Relaxed point defects in Sr4Bi2O (I4mm)

Each is one defect in a periodic cell, named by the atoms that it adds and removes. Nearby atoms may have rearranged, and its site needn't be the most stable one. Unless it was free, the lattice is the bulk crystal's, which may come from another functional.

One interstitial H atom (Bi16HO8Sr32, charge +1), loosely relaxed in r2SCAN+rVV10:
57
Lattice="-9.9889 0 0 0 -9.9889 0 -4.9945 -4.9945 17.528" pbc="T T T"
Sr -5.011 -9.988 0.002
Sr -5.008 -4.995 0.005
Sr -0.007 -4.995 0.002
Bi -7.523 -7.511 0.437
Bi -2.49 -7.51 0.443
Bi -7.522 -2.478 0.437
Bi -2.489 -2.477 0.447
O -5.004 -9.991 2.746
O -9.999 -4.996 2.742
O -5.006 -4.996 2.665
Sr -7.496 -9.99 2.875
Sr -2.513 -9.99 2.875
Sr -9.997 -7.488 2.878
Sr -5.008 -7.49 2.86
Sr -7.499 -4.997 2.859
Sr -2.51 -4.996 2.862
Sr -9.997 -2.505 2.876
Sr -5.006 -2.502 2.858
O -10.001 -9.992 3.072
Bi -7.479 -7.478 5.315
Bi -2.528 -7.471 5.302
Bi -7.48 -2.514 5.312
Bi -2.529 -2.523 5.304
Sr -9.999 -9.989 5.65
Sr -4.993 -9.99 5.834
Sr -9.99 -4.999 5.833
Sr -5.006 -4.998 5.847
Sr -7.453 -7.444 8.722
Sr -2.542 -7.382 8.724
Sr -2.54 -2.606 8.734
Sr -7.451 -2.541 8.724
Bi -10.118 -9.987 9.096
H -8.237 -9.993 9.123
Bi -4.933 -9.993 9.171
Bi -9.981 -4.996 9.183
Bi -5.009 -4.996 9.195
O -12.479 -12.48 11.403
O -7.502 -12.472 11.375
O -12.481 -7.498 11.401
O -7.505 -7.506 11.373
Sr -9.993 -12.511 11.608
Sr -4.996 -12.485 11.588
Sr -7.475 -9.989 11.616
Sr -9.995 -7.468 11.609
Sr -4.997 -7.494 11.587
Sr -12.488 -4.996 11.613
Sr -7.498 -4.995 11.598
Sr -12.506 -9.989 11.65
Bi -9.982 -9.993 14.04
Bi -4.998 -4.996 14.014
Bi -4.997 -9.993 14.061
Bi -9.991 -4.997 14.062
Sr -12.477 -12.486 14.673
Sr -7.505 -12.486 14.672
Sr -12.478 -7.496 14.671
Sr -7.504 -7.497 14.668
Sr -5.001 -4.993 17.364

One interstitial H atom (Bi16HO8Sr32, charge -1), relaxed in r2SCAN+rVV10:
57
Lattice="-9.9889 0 0 0 -9.9889 0 -4.9945 -4.9945 17.528" pbc="T T T"
Bi -7.492 -7.486 0.434
Bi -2.497 -7.489 0.395
Bi -7.49 -2.502 0.431
Bi -2.497 -2.501 0.394
O -9.973 -9.99 2.636
O -5.004 -9.99 2.636
O -9.992 -4.996 2.594
O -4.988 -4.996 2.594
Sr -7.489 -9.99 2.848
Sr -2.495 -9.992 2.77
Sr -9.982 -7.484 2.844
Sr -5 -7.483 2.846
Sr -2.495 -4.995 2.777
Sr -9.979 -2.508 2.843
Sr -5.001 -2.508 2.846
Sr -7.491 -4.995 2.932
Bi -2.494 -7.591 5.2
Bi -2.492 -2.403 5.202
Bi -7.491 -7.472 5.324
Bi -7.487 -2.522 5.327
Sr -9.988 -9.995 5.878
Sr -4.987 -9.99 5.877
Sr -10.277 -5 6.063
Sr -4.703 -4.996 6.058
H -2.501 -5.001 7.293
Sr -2.499 -7.245 8.649
Sr -2.496 -2.743 8.657
Sr -7.492 -7.483 8.757
Sr -7.498 -2.504 8.76
Bi -9.996 -9.984 9.187
Bi -4.991 -9.987 9.19
Bi -9.881 -4.995 9.337
Bi -5.108 -4.996 9.338
O -12.488 -12.505 11.506
Sr -12.487 -9.991 11.521
O -12.488 -7.478 11.532
Sr -9.999 -12.476 11.631
O -7.493 -12.476 11.614
Sr -4.988 -12.478 11.633
Sr -7.493 -9.991 11.629
Sr -9.998 -7.503 11.631
O -7.492 -7.505 11.62
Sr -4.987 -7.503 11.635
Sr -12.487 -4.996 11.694
Sr -7.494 -4.996 11.727
Bi -10.01 -9.992 14.067
Bi -4.972 -9.992 14.065
Bi -10.005 -4.995 14.104
Bi -4.977 -4.995 14.1
Sr -12.486 -12.465 14.635
Sr -7.49 -12.474 14.598
Sr -12.484 -7.518 14.627
Sr -7.491 -7.51 14.597
Sr -14.956 -9.987 17.525
Sr -10.017 -9.987 17.526
Sr -14.967 -4.996 17.524
Sr -10.003 -4.995 17.525

One interstitial Zn atom (Bi16O8Sr32Zn, charge +2), loosely relaxed in r2SCAN+rVV10:
57
Lattice="-9.9889 0 0 0 -9.9889 0 -4.9945 -4.9945 17.528" pbc="T T T"
Bi -7.491 -7.487 0.386
Bi -7.49 -2.501 0.387
Bi -2.499 -7.474 0.471
Bi -2.498 -2.513 0.472
Sr -7.491 -4.996 2.766
O -10.014 -9.99 2.868
Sr -7.491 -9.99 2.852
O -4.968 -9.989 2.861
Sr -2.496 -9.988 2.894
Sr -9.976 -7.496 2.867
Sr -5.004 -7.497 2.869
Sr -2.497 -4.998 2.938
Sr -9.979 -2.495 2.869
Sr -5.003 -2.494 2.869
O -9.963 -4.997 3.069
O -5.017 -4.995 3.083
Bi -7.489 -7.554 5.272
Bi -7.491 -2.439 5.272
Bi -2.497 -7.409 5.432
Bi -2.49 -2.585 5.429
Sr -9.733 -4.996 5.63
Sr -5.251 -4.994 5.631
Sr -9.926 -9.989 5.826
Sr -5.054 -9.993 5.827
Zn -2.495 -5.001 7.213
Sr -7.484 -12.452 8.675
Sr -7.493 -7.528 8.672
Sr -12.489 -12.263 8.829
Sr -12.485 -7.722 8.83
Bi -10.121 -4.994 9.017
Bi -4.854 -5.003 9.021
Bi -9.967 -9.994 9.182
Bi -5.014 -9.989 9.182
O -7.489 -12.524 11.291
O -7.489 -7.46 11.286
O -12.485 -12.474 11.498
Sr -7.491 -9.992 11.545
O -12.483 -7.512 11.501
Sr -12.485 -4.999 11.549
Sr -7.489 -4.997 11.521
Sr -9.975 -12.488 11.568
Sr -5.003 -12.486 11.566
Sr -9.974 -7.497 11.572
Sr -5.004 -7.499 11.566
Sr -12.483 -9.993 11.704
Bi -9.946 -9.995 14.005
Bi -5.031 -9.993 14.004
Bi -9.95 -4.998 13.996
Bi -5.024 -5 13.995
Sr -12.481 -12.521 14.548
Sr -12.48 -7.467 14.545
Sr -7.488 -12.513 14.651
Sr -7.488 -7.474 14.651
Sr -9.982 -9.989 17.317
Sr -5.004 -9.99 17.33
Sr -9.982 -4.992 17.448
Sr -5 -4.994 17.449

One interstitial Zn atom (Bi16O8Sr32Zn), relaxed in r2SCAN+rVV10:
57
Lattice="-9.9889 0 0 0 -9.9889 0 -4.9945 -4.9945 17.528" pbc="T T T"
Bi -7.491 -7.485 0.403
Bi -2.492 -7.482 0.404
Bi -7.489 -2.505 0.405
Bi -2.494 -2.504 0.405
O -9.978 -9.985 2.603
O -4.992 -9.99 2.604
O -9.981 -4.992 2.7
O -4.998 -4.996 2.687
Sr -7.485 -9.989 2.806
Sr -2.493 -9.987 2.77
Sr -9.995 -7.5 2.816
Sr -4.984 -7.503 2.817
Sr -7.49 -4.995 2.779
Sr -2.496 -4.996 2.848
Sr -9.992 -2.483 2.812
Sr -4.984 -2.491 2.813
Bi -2.494 -7.551 5.253
Bi -7.492 -7.517 5.258
Bi -7.486 -2.477 5.259
Bi -2.486 -2.448 5.255
Sr -9.871 -4.994 5.777
Sr -5.103 -5.002 5.791
Sr -9.997 -9.989 5.859
Sr -4.975 -9.99 5.862
Zn -2.497 -5.005 7.24
Sr -7.485 -7.496 8.745
Sr -7.49 -2.497 8.744
Sr -2.502 -12.376 8.773
Sr -2.508 -7.61 8.773
Bi -9.973 -9.988 9.212
Bi -5.011 -9.993 9.214
Bi -9.955 -4.995 9.202
Bi -5.034 -5.001 9.204
O -12.485 -12.483 11.502
O -7.49 -12.487 11.477
O -12.486 -7.503 11.505
O -7.493 -7.495 11.475
Sr -9.982 -12.496 11.617
Sr -4.998 -12.495 11.612
Sr -7.489 -9.991 11.61
Sr -9.986 -7.489 11.612
Sr -4.999 -7.492 11.608
Sr -12.489 -4.997 11.591
Sr -7.489 -4.997 11.646
Sr -12.488 -9.994 11.653
Bi -9.984 -9.992 14.047
Bi -4.997 -9.993 14.048
Bi -9.993 -5.001 14.045
Bi -4.987 -5 14.044
Sr -12.486 -12.509 14.599
Sr -7.489 -12.495 14.616
Sr -12.485 -7.48 14.598
Sr -7.489 -7.493 14.62
Sr -9.962 -9.986 17.501
Sr -5.016 -9.99 17.494
Sr -9.988 -4.996 17.479
Sr -4.996 -4.997 17.477

One interstitial Zn atom (Bi16O8Sr32Zn, charge +1, atomic moments summing to 0.5 μB), relaxed in r2SCAN+rVV10:
57
Lattice="-9.9889 0 0 0 -9.9889 0 -4.9945 -4.9945 17.528" pbc="T T T"
Bi -7.49 -7.452 0.389
Bi -2.496 -7.439 0.437
Bi -2.497 -2.552 0.437
Bi -7.491 -2.541 0.389
O -9.995 -9.99 2.62
O -4.982 -9.991 2.628
Sr -7.489 -9.992 2.801
Sr -2.494 -9.991 2.819
Sr -9.982 -7.503 2.846
Sr -7.49 -4.997 2.798
Sr -9.982 -2.49 2.849
Sr -4.997 -7.503 2.85
Sr -2.496 -4.998 2.939
Sr -4.996 -2.491 2.85
O -9.969 -4.997 3.087
O -5.01 -4.997 3.091
Bi -7.49 -7.573 5.273
Bi -2.495 -7.527 5.349
Bi -2.488 -2.471 5.349
Bi -7.488 -2.422 5.274
Sr -9.797 -4.994 5.652
Sr -5.184 -4.998 5.655
Sr -9.961 -9.992 5.891
Sr -5.012 -9.994 5.889
Zn -2.499 -5 7.2
Sr -7.493 -7.505 8.702
Sr -7.491 -2.486 8.703
Sr -12.485 -12.316 8.793
Sr -12.487 -7.666 8.793
Bi -10.041 -4.992 9.104
Bi -4.945 -4.997 9.106
Bi -9.975 -9.99 9.202
Bi -5.009 -9.99 9.201
O -7.49 -12.504 11.382
O -7.491 -7.476 11.377
O -12.486 -12.48 11.516
O -12.485 -7.504 11.519
Sr -9.978 -12.494 11.59
Sr -5.003 -12.493 11.592
Sr -7.492 -9.99 11.571
Sr -9.978 -7.488 11.591
Sr -5.003 -7.49 11.589
Sr -12.487 -4.997 11.572
Sr -7.49 -4.997 11.578
Sr -12.485 -9.992 11.676
Bi -9.96 -9.993 14.009
Bi -5.018 -9.992 14.009
Bi -9.968 -4.998 14.031
Bi -5.009 -4.999 14.031
Sr -12.483 -12.523 14.548
Sr -12.482 -7.464 14.547
Sr -7.488 -12.511 14.615
Sr -7.489 -7.474 14.616
Sr -9.982 -9.991 17.32
Sr -5.001 -9.99 17.322
Sr -9.994 -4.995 17.501
Sr -4.985 -4.995 17.5

One interstitial Mg atom (Bi16MgO8Sr32, charge +2), loosely relaxed in r2SCAN+rVV10:
57
Lattice="-9.9889 0 0 0 -9.9889 0 -4.9945 -4.9945 17.528" pbc="T T T"
Bi -7.491 -7.472 0.384
Bi -7.491 -2.52 0.383
Bi -2.498 -7.456 0.47
Bi -2.499 -2.536 0.471
O -10.011 -9.991 2.715
O -4.971 -9.992 2.719
Sr -7.49 -4.997 2.711
Sr -7.49 -9.993 2.811
Sr -9.977 -7.504 2.845
Sr -5.003 -7.504 2.849
Sr -9.978 -2.49 2.846
Sr -5.001 -2.491 2.848
Sr -2.496 -9.99 2.879
Sr -2.497 -4.998 2.948
O -9.953 -4.998 3.072
O -5.028 -4.997 3.081
Bi -7.488 -7.591 5.262
Bi -7.491 -2.407 5.262
Bi -2.497 -7.448 5.422
Bi -2.493 -2.547 5.419
Sr -9.661 -5 5.598
Sr -5.32 -4.997 5.6
Sr -9.931 -9.99 5.871
Sr -5.048 -9.996 5.873
Mg -2.493 -4.998 7.205
Sr -7.485 -12.456 8.688
Sr -7.496 -7.523 8.688
Sr -12.49 -12.195 8.874
Sr -12.483 -7.787 8.875
Bi -10.089 -4.992 9.038
Bi -4.892 -5 9.038
Bi -9.951 -9.993 9.203
Bi -5.03 -9.987 9.203
O -7.488 -12.516 11.304
O -7.489 -7.463 11.304
O -12.485 -12.467 11.49
O -12.483 -7.516 11.494
Sr -12.487 -4.996 11.543
Sr -7.489 -4.995 11.531
Sr -9.97 -12.492 11.59
Sr -5.008 -12.49 11.593
Sr -7.49 -9.99 11.571
Sr -9.97 -7.49 11.595
Sr -5.009 -7.491 11.591
Sr -12.483 -9.991 11.755
Bi -9.946 -9.993 14.013
Bi -5.03 -9.992 14.013
Bi -9.956 -4.998 14.006
Bi -5.018 -4.999 14.007
Sr -12.483 -12.536 14.561
Sr -7.487 -12.521 14.648
Sr -12.483 -7.45 14.562
Sr -7.487 -7.465 14.648
Sr -9.975 -9.991 17.318
Sr -5.01 -9.99 17.318
Sr -9.979 -4.995 17.493
Sr -5.004 -4.996 17.49

One interstitial Mg atom (Bi16MgO8Sr32), loosely relaxed in r2SCAN+rVV10:
57
Lattice="-9.9889 0 0 0 -9.9889 0 -4.9945 -4.9945 17.528" pbc="T T T"
Bi -7.489 -7.478 0.395
Bi -2.492 -7.467 0.415
Bi -7.491 -2.514 0.399
Bi -2.492 -2.526 0.418
O -9.98 -9.983 2.589
O -4.992 -9.994 2.593
Sr -7.49 -4.997 2.729
Sr -7.487 -9.991 2.792
Sr -2.494 -9.988 2.765
Sr -9.995 -7.508 2.827
Sr -4.984 -7.516 2.825
O -9.976 -4.992 2.788
O -5.002 -4.998 2.775
Sr -9.993 -2.47 2.823
Sr -4.983 -2.486 2.821
Sr -2.493 -5 2.891
Bi -7.486 -7.553 5.246
Bi -7.477 -2.444 5.245
Bi -2.499 -7.548 5.284
Bi -2.482 -2.457 5.285
Sr -9.754 -4.996 5.677
Sr -5.217 -5.004 5.695
Sr -9.983 -9.995 5.876
Sr -4.987 -9.988 5.881
Mg -2.493 -5 7.208
Sr -7.49 -7.489 8.723
Sr -7.495 -2.502 8.728
Sr -12.49 -12.276 8.828
Sr -12.496 -7.702 8.82
Bi -9.962 -9.984 9.23
Bi -5.027 -9.992 9.227
Bi -9.993 -4.989 9.16
Bi -5.001 -5.002 9.161
O -12.486 -12.476 11.527
O -7.489 -12.486 11.493
O -12.486 -7.508 11.529
O -7.494 -7.491 11.474
Sr -9.976 -12.502 11.605
Sr -5.004 -12.501 11.608
Sr -7.491 -9.989 11.627
Sr -9.982 -7.481 11.604
Sr -5.004 -7.484 11.604
Sr -12.491 -4.996 11.563
Sr -7.488 -4.996 11.622
Sr -12.489 -9.994 11.712
Bi -9.995 -4.998 14.039
Bi -4.987 -4.997 14.04
Bi -9.982 -9.993 14.052
Bi -5 -9.991 14.057
Sr -12.489 -12.513 14.598
Sr -7.488 -12.489 14.611
Sr -12.487 -7.473 14.59
Sr -7.489 -7.497 14.613
Sr -9.961 -9.986 17.483
Sr -5.019 -9.991 17.467
Sr -9.988 -5.001 17.481
Sr -4.991 -5.001 17.476

One interstitial Mg atom (Bi16MgO8Sr32, charge +1, atomic moments summing to 0.3 μB), relaxed in r2SCAN+rVV10:
57
Lattice="-9.9889 0 0 0 -9.9889 0 -4.9945 -4.9945 17.528" pbc="T T T"
Bi -7.489 -7.455 0.38
Bi -2.494 -7.433 0.435
Bi -2.495 -2.56 0.436
Bi -7.491 -2.541 0.381
O -9.993 -9.992 2.606
O -4.983 -9.994 2.611
Sr -7.489 -4.999 2.745
Sr -7.488 -9.994 2.793
Sr -2.494 -9.993 2.807
Sr -9.987 -7.512 2.84
Sr -4.99 -7.511 2.845
Sr -9.986 -2.486 2.844
Sr -4.991 -2.488 2.843
Sr -2.494 -5 2.953
O -9.957 -5.001 3.092
O -5.02 -4.998 3.089
Bi -7.488 -7.597 5.265
Bi -7.486 -2.402 5.266
Bi -2.495 -7.537 5.361
Bi -2.485 -2.468 5.366
Sr -9.694 -4.999 5.623
Sr -5.282 -5 5.631
Sr -9.963 -9.994 5.904
Sr -5.01 -9.995 5.903
Mg -2.493 -4.993 7.195
Sr -7.494 -7.507 8.705
Sr -7.491 -2.481 8.704
Sr -12.491 -12.225 8.843
Sr -12.485 -7.747 8.838
Bi -10.042 -4.987 9.096
Bi -4.948 -4.995 9.098
Bi -9.962 -9.989 9.211
Bi -5.024 -9.988 9.21
O -7.49 -12.502 11.382
O -7.493 -7.475 11.373
O -12.487 -12.472 11.509
O -12.486 -7.509 11.511
Sr -9.974 -12.496 11.59
Sr -5.009 -12.496 11.595
Sr -7.491 -9.988 11.578
Sr -9.976 -7.483 11.59
Sr -5.009 -7.483 11.588
Sr -12.489 -4.995 11.553
Sr -7.491 -4.995 11.568
Sr -12.486 -9.99 11.725
Bi -9.957 -9.991 14.016
Bi -5.023 -9.989 14.016
Bi -9.97 -4.997 14.028
Bi -5.009 -4.997 14.031
Sr -12.485 -12.529 14.554
Sr -7.488 -12.513 14.628
Sr -12.485 -7.456 14.554
Sr -7.49 -7.471 14.631
Sr -9.965 -9.992 17.321
Sr -5.017 -9.991 17.317
Sr -9.981 -4.998 17.508
Sr -4.999 -4.996 17.505

One interstitial Cl atom (Bi16ClO8Sr32, charge -1), relaxed in r2SCAN+rVV10:
57
Lattice="-9.9889 0 0 0 -9.9889 0 -4.9945 -4.9945 17.528" pbc="T T T"
Bi -7.492 -7.475 0.44
Bi -2.499 -7.468 0.371
Bi -7.492 -2.511 0.445
Bi -2.499 -2.521 0.371
O -9.967 -9.99 2.576
O -5.017 -9.99 2.586
Sr -2.497 -9.99 2.71
O -9.992 -4.996 2.669
O -4.994 -4.995 2.675
Sr -7.492 -9.988 2.815
Sr -10.002 -7.498 2.818
Sr -4.983 -7.497 2.82
Sr -2.498 -4.995 2.829
Sr -10.001 -2.493 2.819
Sr -4.982 -2.494 2.821
Sr -7.493 -4.995 2.854
Bi -2.497 -7.645 5.158
Bi -2.496 -2.345 5.161
Bi -7.494 -7.5 5.265
Bi -7.491 -2.494 5.264
Sr -10.033 -9.99 5.846
Sr -4.944 -9.991 5.841
Sr -10.027 -4.996 5.892
Sr -4.954 -4.998 5.889
Cl -2.498 -4.997 7.332
Sr -7.491 -7.47 8.63
Sr -7.494 -2.519 8.63
Sr -2.504 -7.475 8.769
Sr -12.484 -2.518 8.767
Bi -9.934 -9.987 9.221
Bi -5.05 -9.992 9.218
Bi -9.765 -4.994 9.356
Bi -5.215 -4.995 9.358
O -12.486 -12.49 11.429
O -12.486 -7.494 11.417
Sr -12.487 -9.991 11.603
Sr -12.485 -4.997 11.616
Sr -9.974 -12.493 11.669
Sr -5.008 -12.495 11.67
Sr -7.489 -9.992 11.718
Sr -9.975 -7.487 11.666
Sr -5.008 -7.488 11.67
Sr -7.49 -4.996 11.829
O -7.491 -12.461 11.991
O -7.491 -7.522 11.988
Bi -10.048 -9.99 14.08
Bi -4.929 -9.991 14.081
Bi -10.053 -4.998 14.102
Bi -4.925 -4.997 14.101
Sr -7.486 -12.461 14.531
Sr -7.487 -7.521 14.53
Sr -12.483 -12.491 14.662
Sr -12.484 -7.492 14.667
Sr -9.98 -9.989 17.493
Sr -5.005 -9.989 17.493
Sr -9.995 -4.993 17.482
Sr -4.99 -4.993 17.479

One interstitial Cl atom (Bi16ClO8Sr32, charge +1), relaxed in r2SCAN+rVV10:
57
Lattice="-9.9889 0 0 0 -9.9889 0 -4.9945 -4.9945 17.528" pbc="T T T"
Bi -7.486 -7.539 0.438
Bi -2.486 -7.535 0.404
Bi -7.484 -2.453 0.436
Bi -2.485 -2.458 0.406
O -9.983 -4.998 2.623
O -4.976 -4.997 2.587
Sr -7.481 -9.991 2.836
Sr -2.487 -9.992 2.837
Sr -9.988 -7.488 2.824
Sr -4.971 -7.484 2.826
Sr -7.475 -4.999 2.801
Sr -2.488 -4.997 2.822
Sr -9.988 -2.507 2.823
Sr -4.971 -2.511 2.826
O -4.978 -9.992 3.046
O -9.984 -9.992 3.053
Bi -7.474 -7.45 5.183
Bi -7.476 -2.549 5.177
Bi -2.483 -7.468 5.279
Bi -2.483 -2.529 5.281
Sr -10.01 -9.991 5.61
Sr -4.951 -9.994 5.617
Sr -9.997 -4.999 5.865
Sr -4.932 -4.995 5.937
Sr -7.515 -12.164 8.382
Sr -7.511 -7.808 8.387
Cl -2.659 -4.994 8.523
Sr -12.453 -12.179 8.677
Sr -2.474 -7.798 8.677
Bi -5.931 -4.989 9.146
Bi -9.924 -9.981 9.186
Bi -5.053 -9.992 9.169
Bi -9.215 -4.995 9.16
O -12.486 -12.502 11.196
O -12.487 -7.476 11.196
Sr -12.469 -4.994 11.466
Sr -9.943 -12.481 11.62
Sr -5.046 -12.495 11.601
Sr -12.496 -9.989 11.632
Sr -9.945 -7.497 11.618
Sr -5.046 -7.482 11.599
Sr -7.484 -9.99 11.766
Sr -7.511 -4.993 12.015
O -7.494 -12.449 12.087
O -7.493 -7.529 12.082
Bi -10.139 -4.998 14.03
Bi -4.845 -4.996 14.007
Bi -10.08 -9.989 14.063
Bi -4.903 -9.99 14.06
Sr -7.484 -12.391 14.585
Sr -7.485 -7.589 14.581
Sr -12.487 -12.475 14.705
Sr -12.49 -7.507 14.709
Sr -5.002 -4.997 17.341
Sr -9.969 -4.997 17.356
Sr -9.975 -9.989 17.514
Sr -4.991 -9.99 17.511

One interstitial Cl atom (Bi16ClO8Sr32, atomic moments summing to 0.6 μB), loosely relaxed in r2SCAN+rVV10:
57
Lattice="-9.9889 0 0 0 -9.9889 0 -4.9945 -4.9945 17.528" pbc="T T T"
Bi -2.499 -7.534 0.394
Bi -2.499 -2.455 0.394
Bi -7.494 -7.54 0.45
Bi -7.492 -2.448 0.453
O -9.995 -4.997 2.555
O -4.99 -4.997 2.557
Sr -2.497 -9.991 2.831
Sr -10 -7.479 2.837
Sr -4.982 -7.479 2.838
Sr -7.492 -4.997 2.832
Sr -2.497 -4.996 2.807
Sr -10.001 -2.514 2.841
Sr -4.982 -2.514 2.841
Sr -7.491 -9.99 2.858
O -9.981 -9.992 3.033
O -5.001 -9.991 3.034
Bi -2.495 -7.514 5.233
Bi -7.491 -7.432 5.224
Bi -7.492 -2.565 5.223
Bi -2.497 -2.481 5.234
Sr -10.003 -9.993 5.647
Sr -4.977 -9.993 5.646
Sr -10.097 -4.997 6.023
Sr -4.881 -4.996 6.021
Cl -2.496 -4.996 7.984
Sr -7.493 -12.338 8.493
Sr -7.492 -7.639 8.496
Sr -2.49 -12.236 8.687
Sr -2.508 -7.745 8.684
Bi -9.912 -9.982 9.169
Bi -5.071 -9.995 9.17
Bi -9.446 -4.991 9.287
Bi -5.535 -4.993 9.284
O -12.485 -12.487 11.204
O -12.485 -7.492 11.199
Sr -12.486 -4.996 11.312
Sr -9.967 -12.49 11.629
Sr -5.015 -12.491 11.628
Sr -12.485 -9.99 11.615
Sr -9.968 -7.487 11.625
Sr -5.015 -7.487 11.628
Sr -7.49 -9.991 11.74
O -7.491 -12.449 12.049
O -7.49 -7.533 12.043
Sr -7.49 -4.995 11.958
Bi -10.143 -4.997 14.043
Bi -4.836 -4.995 14.04
Bi -10.085 -9.99 14.08
Bi -4.895 -9.991 14.081
Sr -7.489 -12.407 14.564
Sr -7.49 -7.573 14.562
Sr -12.483 -12.499 14.694
Sr -12.485 -7.484 14.693
Sr -9.976 -4.995 17.356
Sr -5.013 -4.995 17.355
Sr -9.988 -9.989 17.514
Sr -4.997 -9.99 17.513

One interstitial Li atom (Bi16LiO8Sr32, charge +1), loosely relaxed in r2SCAN+rVV10:
57
Lattice="-9.9889 0 0 0 -9.9889 0 -4.9945 -4.9945 17.528" pbc="T T T"
Bi -7.49 -7.461 0.389
Bi -2.497 -7.45 0.445
Bi -7.491 -2.534 0.389
Bi -2.498 -2.543 0.445
O -10.002 -9.992 2.671
O -4.978 -9.992 2.666
Sr -7.489 -9.994 2.815
Sr -7.492 -4.999 2.786
Sr -2.495 -9.992 2.876
Sr -9.989 -7.503 2.854
Sr -4.992 -7.503 2.857
Sr -2.497 -4.998 2.95
Sr -9.988 -2.493 2.855
Sr -4.991 -2.492 2.857
O -9.964 -4.999 3.084
O -5.019 -4.998 3.095
Bi -7.491 -7.581 5.27
Bi -7.49 -2.419 5.27
Bi -2.495 -7.482 5.382
Bi -2.492 -2.514 5.382
Sr -9.768 -4.999 5.643
Sr -5.221 -4.999 5.644
Sr -9.965 -9.992 5.884
Sr -5.01 -9.995 5.889
Li -2.499 -4.994 7.216
Sr -7.494 -7.5 8.695
Sr -7.489 -2.488 8.695
Sr -12.485 -12.28 8.816
Sr -12.482 -7.699 8.815
Bi -10.065 -4.992 9.076
Bi -4.911 -4.997 9.076
Bi -9.967 -9.991 9.198
Bi -5.014 -9.988 9.2
O -7.488 -12.504 11.362
O -7.489 -7.473 11.359
O -12.485 -12.474 11.494
O -12.484 -7.508 11.492
Sr -12.485 -4.996 11.544
Sr -7.491 -4.994 11.525
Sr -9.975 -12.496 11.58
Sr -5.003 -12.495 11.581
Sr -7.491 -9.989 11.564
Sr -9.976 -7.484 11.583
Sr -5.003 -7.484 11.578
Sr -12.484 -9.991 11.689
Bi -9.959 -9.992 14.006
Bi -5.018 -9.991 14.006
Bi -9.963 -4.997 14.023
Bi -5.013 -4.998 14.021
Sr -12.48 -12.528 14.55
Sr -7.488 -12.52 14.618
Sr -12.481 -7.456 14.552
Sr -7.489 -7.465 14.619
Sr -9.971 -9.992 17.311
Sr -5.014 -9.991 17.318
Sr -9.972 -4.995 17.509
Sr -5.008 -4.996 17.507

One interstitial Li atom (Bi16LiO8Sr32, charge -1, atomic moments summing to 0.5 μB), loosely relaxed in r2SCAN+rVV10:
57
Lattice="-9.9889 0 0 0 -9.9889 0 -4.9945 -4.9945 17.528" pbc="T T T"
Sr -4.949 -9.975 0.071
Bi -7.617 -7.551 0.447
Li -3.212 -4.969 0.426
Bi -7.615 -2.418 0.442
Bi -2.297 -7.586 0.556
Bi -2.293 -2.362 0.553
O -4.689 -4.98 1.73
O -4.962 -9.974 2.631
Sr -4.926 -7.315 2.689
Sr -4.925 -2.649 2.687
Sr -7.422 -9.981 2.944
Sr -2.49 -9.971 2.972
Sr -9.946 -7.505 3.009
Sr -7.465 -4.978 2.952
Sr -9.947 -2.456 3.007
Sr -2.452 -4.989 3.135
O -9.938 -9.975 3.277
O -9.924 -4.981 3.272
Bi -7.379 -7.48 5.358
Bi -2.525 -7.489 5.376
Bi -7.38 -2.481 5.362
Bi -2.53 -2.478 5.358
Sr -9.926 -9.971 5.81
Sr -9.902 -4.985 5.835
Sr -4.991 -9.975 5.878
Sr -5.014 -4.987 6.098
Sr -2.5 -2.477 8.649
Sr -2.501 -7.49 8.672
Sr -7.53 -12.479 8.78
Sr -7.532 -7.477 8.779
Bi -10.061 -9.982 9.2
Bi -4.982 -9.982 9.21
Bi -10.058 -4.98 9.218
Bi -4.977 -4.978 9.342
O -7.529 -12.473 11.37
O -7.529 -7.487 11.35
Sr -10.008 -12.48 11.65
Sr -7.534 -9.98 11.582
Sr -10.007 -7.482 11.645
Sr -5.051 -12.474 11.656
Sr -12.517 -9.981 11.657
Sr -5.051 -7.486 11.652
Sr -12.504 -4.988 11.653
Sr -7.543 -4.985 11.657
O -12.524 -12.491 11.848
O -12.523 -7.473 11.811
Bi -10.002 -9.982 13.964
Bi -5.034 -9.981 14.035
Bi -9.962 -4.991 14.129
Bi -5.102 -4.99 14.063
Sr -12.538 -12.551 14.472
Sr -12.542 -7.41 14.482
Sr -7.571 -12.314 14.82
Sr -7.573 -7.649 14.832
Sr -10.748 -9.987 17.145
Sr -5.028 -9.967 17.358
Sr -4.975 -4.98 17.361

One interstitial Li atom (Bi16LiO8Sr32, charge -3, atomic moments summing to 0.6 μB), relaxed in r2SCAN+rVV10:
57
Lattice="-9.9889 0 0 0 -9.9889 0 -4.9945 -4.9945 17.528" pbc="T T T"
Sr -4.947 -9.966 0.09
Li -3.177 -4.973 0.399
Bi -7.608 -7.598 0.505
Bi -2.241 -7.593 0.553
Bi -7.551 -2.375 0.561
Bi -2.266 -2.346 0.599
O -4.646 -4.99 1.755
O -4.925 -9.958 2.74
Sr -4.897 -7.308 2.691
Sr -4.892 -2.664 2.705
Sr -7.395 -9.977 2.984
Sr -2.453 -9.972 2.995
Sr -9.924 -7.502 3.006
Sr -7.469 -4.97 2.951
Sr -9.928 -2.455 3.039
Sr -2.4 -4.982 3.1
O -9.912 -9.972 3.339
O -9.898 -4.978 3.342
Bi -7.36 -7.461 5.351
Bi -2.507 -7.475 5.4
Bi -7.364 -2.494 5.375
Bi -2.51 -2.48 5.406
Sr -9.937 -9.965 5.822
Sr -4.947 -9.967 5.825
Sr -9.903 -4.986 5.849
Sr -4.985 -4.985 6.093
Sr -7.552 -12.486 8.773
Sr -2.527 -12.482 8.757
Sr -7.556 -7.474 8.772
Sr -2.526 -7.479 8.793
Bi -10.072 -9.988 9.193
Bi -5.029 -9.988 9.167
Bi -10.063 -4.98 9.238
Bi -5.026 -4.979 9.311
O -7.563 -12.489 11.321
O -7.555 -7.476 11.307
Sr -7.567 -9.981 11.54
O -12.553 -7.484 11.459
O -12.541 -12.481 11.625
Sr -5.077 -12.472 11.626
Sr -12.555 -9.979 11.605
Sr -5.073 -7.495 11.626
Sr -10.036 -12.479 11.652
Sr -10.042 -7.48 11.657
Sr -12.539 -4.991 11.703
Sr -7.563 -4.988 11.682
Bi -10.028 -9.964 13.911
Bi -5.121 -10.013 13.933
Bi -5.095 -4.979 14.027
Bi -10.024 -5.01 14.132
Sr -12.598 -12.433 14.556
Sr -12.652 -7.53 14.69
Sr -7.594 -12.3 14.826
Sr -7.511 -7.655 14.856
Sr -10.755 -10.016 17.138
Sr -14.875 -9.886 17.239
Sr -14.921 -5.043 17.328
